Relaxed structures: F-43m AlSb(110) on P42/ncm AuI(001)

2 cells of AlSb(110) on 3 of AuI(001), with [1-10] along [100]; the film is strained by +4.1% and −1.9% in the plane and −1.2% along its normal. The learned potential PET-MAD placed the film on the substrate, for up to three pairs of terminations. DFT then relaxed up to 6 Å on each side of the interface, with the rest of the substrate held and the rest of the film rigid, and the same atoms of each slab alone.

The interface (22 Al, 18 Au, 18 I and 22 Sb atoms), relaxed in r2SCAN+rVV10:
80
Lattice="4.2777 0 0 0 12.8331 0 0 0 57.6" pbc="T T F"
I 0 2.143 7.135
I 0 6.42 7.135
I 0 10.698 7.135
Au 1.066 1.072 9.3
Au 3.212 3.21 9.301
Au 1.066 5.349 9.3
Au 3.212 7.488 9.301
Au 1.066 9.627 9.3
Au 3.212 11.765 9.301
I 2.139 0 11.461
I 2.139 4.278 11.461
I 2.139 8.555 11.461
I 0 2.139 14.168
I 0 6.417 14.168
I 0 10.694 14.168
Au 3.208 1.069 16.314
Au 1.069 3.208 16.314
Au 3.208 5.347 16.314
Au 1.069 7.486 16.314
Au 3.208 9.625 16.314
Au 1.069 11.764 16.314
I 2.139 0 18.46
I 2.139 4.278 18.46
I 2.139 8.555 18.46
I 4.176 2.188 21.127
I 0.203 10.6 21.199
I 4.208 6.452 21.271
Au 1.037 1.111 23.225
Au 3.129 3.239 23.304
Au 3.339 11.709 23.274
Au 1.005 5.352 23.401
Au 1.187 9.581 23.426
Au 3.234 7.492 23.488
I 2.166 0.013 25.313
I 2.096 4.239 25.512
I 2.233 8.608 25.664
Sb 0.034 5.905 28.494
Sb 0.009 12.283 28.535
Al 2.149 0.776 29.311
Al 2.172 7.23 29.258
Al 0.023 4.505 30.785
Al 0.027 10.902 30.828
Sb 2.161 2.892 30.887
Sb 2.167 9.296 30.902
Al 2.166 1.253 33.041
Sb 0.023 6.035 33.013
Al 2.162 7.655 33.046
Sb 0.027 12.464 33.025
Sb 2.163 2.849 35.187
Al 0.026 4.459 35.186
Sb 2.163 9.265 35.187
Al 0.026 10.876 35.186
Al 2.165 1.251 37.34
Sb 0.024 6.057 37.341
Al 2.165 7.668 37.34
Sb 0.024 12.474 37.341
Sb 2.163 2.849 39.495
Al 0.026 4.459 39.495
Sb 2.163 9.265 39.495
Al 0.026 10.876 39.495
Al 2.165 1.251 41.649
Sb 0.024 6.057 41.649
Al 2.165 7.668 41.649
Sb 0.024 12.474 41.649
Sb 2.163 2.849 43.803
Al 0.026 4.459 43.803
Sb 2.163 9.265 43.803
Al 0.026 10.876 43.803
Al 2.168 1.239 45.943
Al 2.168 7.655 45.943
Sb 0.029 6.037 45.97
Sb 0.029 12.453 45.97
Sb 2.168 2.882 48.08
Sb 2.168 9.298 48.08
Al 0.031 4.494 48.192
Al 0.031 10.911 48.192
Al 2.163 0.783 49.675
Al 2.163 7.199 49.675
Sb 0.024 5.9 50.474
Sb 0.024 12.317 50.474

The strained slab of F-43m AlSb(110) alone (22 Al and 22 Sb atoms), relaxed in r2SCAN+rVV10:
44
Lattice="4.2777 0 0 0 12.8331 0 0 0 35.84" pbc="T T F"
Sb 0.021 5.896 6.944
Sb 0.022 12.312 6.942
Al 2.161 0.781 7.74
Al 2.161 7.197 7.741
Al 0.029 4.495 9.227
Al 0.03 10.912 9.226
Sb 2.167 2.883 9.336
Sb 2.168 9.3 9.336
Sb 0.027 6.046 11.444
Sb 0.026 12.459 11.444
Al 2.166 1.242 11.472
Al 2.167 7.66 11.472
Sb 2.161 2.854 13.61
Al 0.025 4.464 13.609
Sb 2.161 9.27 13.61
Al 0.025 10.881 13.609
Al 2.164 1.256 15.764
Sb 0.023 6.062 15.764
Al 2.164 7.673 15.764
Sb 0.023 12.479 15.764
Sb 2.161 2.854 17.918
Al 0.025 4.464 17.918
Sb 2.161 9.27 17.918
Al 0.025 10.881 17.918
Al 2.164 1.256 20.072
Sb 0.023 6.062 20.072
Al 2.164 7.673 20.072
Sb 0.023 12.479 20.072
Sb 2.161 2.854 22.226
Al 0.025 4.464 22.226
Sb 2.161 9.27 22.226
Al 0.025 10.881 22.226
Al 2.167 1.244 24.366
Sb 0.028 6.042 24.393
Al 2.167 7.66 24.366
Sb 0.028 12.458 24.393
Sb 2.167 2.887 26.503
Sb 2.167 9.303 26.503
Al 0.03 4.499 26.615
Al 0.03 10.916 26.615
Al 2.162 0.788 28.098
Al 2.162 7.204 28.098
Sb 0.023 5.905 28.898
Sb 0.023 12.322 28.898
